Relaxed structures from a DFT study of an SnS-type monolayer of SnSe; at -2% biaxial strain

They can include metastable forms, forms that only their symmetry keeps from distorting, and reference structures, such as a clean host or a free molecule. Many lattices were held, and may come from another functional.

A free-standing sheet (2 Se and 2 Sn atoms), relaxed in r2SCAN+rVV10:
4
Lattice="4.3917 0 0 0 4.0923 0 0 0 17" pbc="T T F"
Sn 2.544 2.046 6.97
Se 0.049 0 7.308
Se 2.246 2.047 9.651
Sn 0.349 4.092 9.989

A free-standing sheet (2 Se and 2 Sn atoms), relaxed in r2SCAN+rVV10:
4
Lattice="4.3917 0 0 0 4.0923 0 0 0 17" pbc="T T F"
Sn 2.291 2.046 7.045
Se 0.199 0 7.274
Se 2.395 2.046 9.726
Sn 0.303 0 9.955

A free-standing sheet (2 Se and 2 Sn atoms), relaxed in r2SCAN+rVV10:
4
Lattice="4.3917 0 0 0 4.0923 0 0 0 17" pbc="T T F"
Sn 2.395 2.046 7.057
Se 0.199 0 7.263
Se 2.395 2.046 9.737
Sn 0.199 0 9.943

A free-standing sheet (2 Se and 2 Sn atoms), relaxed in r2SCAN+rVV10 while held at one point of the path of reversal:
4
Lattice="4.3917 0 0 0 4.0923 0 0 0 17" pbc="T T F"
Sn 2.335 2.034 7.035
Se 0.199 0.009 7.243
Se 2.395 2.058 9.715
Sn 0.259 4.084 9.924

A free-standing sheet (2 Se and 2 Sn atoms), relaxed in r2SCAN:
4
Lattice="4.5164 0 0 0 4.0749 0 0 0 17" pbc="T T F"
Sn 2.463 2.037 7.092
Se 0.205 0 7.237
Se 2.463 2.037 9.763
Sn 0.205 0 9.908

A free-standing sheet (2 Se and 2 Sn atoms), relaxed in r2SCAN:
4
Lattice="4.5164 0 0 0 4.0749 0 0 0 17" pbc="T T F"
Sn 2.651 2.037 6.987
Se 0.017 0 7.294
Se 2.275 2.038 9.665
Sn 0.394 4.074 9.972

A free-standing sheet (2 Se and 2 Sn atoms), relaxed in r2SCAN:
4
Lattice="4.5164 0 0 0 4.0749 0 0 0 17" pbc="T T F"
Sn 2.175 2.037 7.013
Se 0.21 0 7.303
Se 2.458 2.037 9.697
Sn 0.493 0 9.987

A free-standing sheet (2 Se and 2 Sn atoms), relaxed in r2SCAN:
4
Lattice="4.5164 0 0 0 4.0749 0 0 0 17" pbc="T T F"
Sn 2.463 2.091 7.087
Se 0.205 4.021 7.241
Se 2.463 1.984 9.759
Sn 0.205 0.054 9.913

A free-standing sheet (2 Se and 2 Sn atoms), relaxed in r2SCAN while held at one point of the path of reversal:
4
Lattice="4.5164 0 0 0 4.0749 0 0 0 17" pbc="T T F"
Sn 2.176 2.037 6.992
Se 0.21 0 7.283
Se 2.458 2.036 9.676
Sn 0.492 0.002 9.967

A free-standing sheet (2 Se and 2 Sn atoms), relaxed in PBEsol:
4
Lattice="4.1517 0 0 0 4.1525 0 0 0 17" pbc="T T F"
Sn 2.265 2.076 7.126
Se 0.189 0 7.166
Se 2.264 2.076 9.834
Sn 0.187 0 9.874

A free-standing sheet (2 Se and 2 Sn atoms), relaxed in LDA:
4
Lattice="4.1134 0 0 0 4.1142 0 0 0 17" pbc="T T F"
Sn 2.243 2.057 7.118
Se 0.187 0 7.188
Se 2.243 2.057 9.812
Sn 0.187 0 9.882
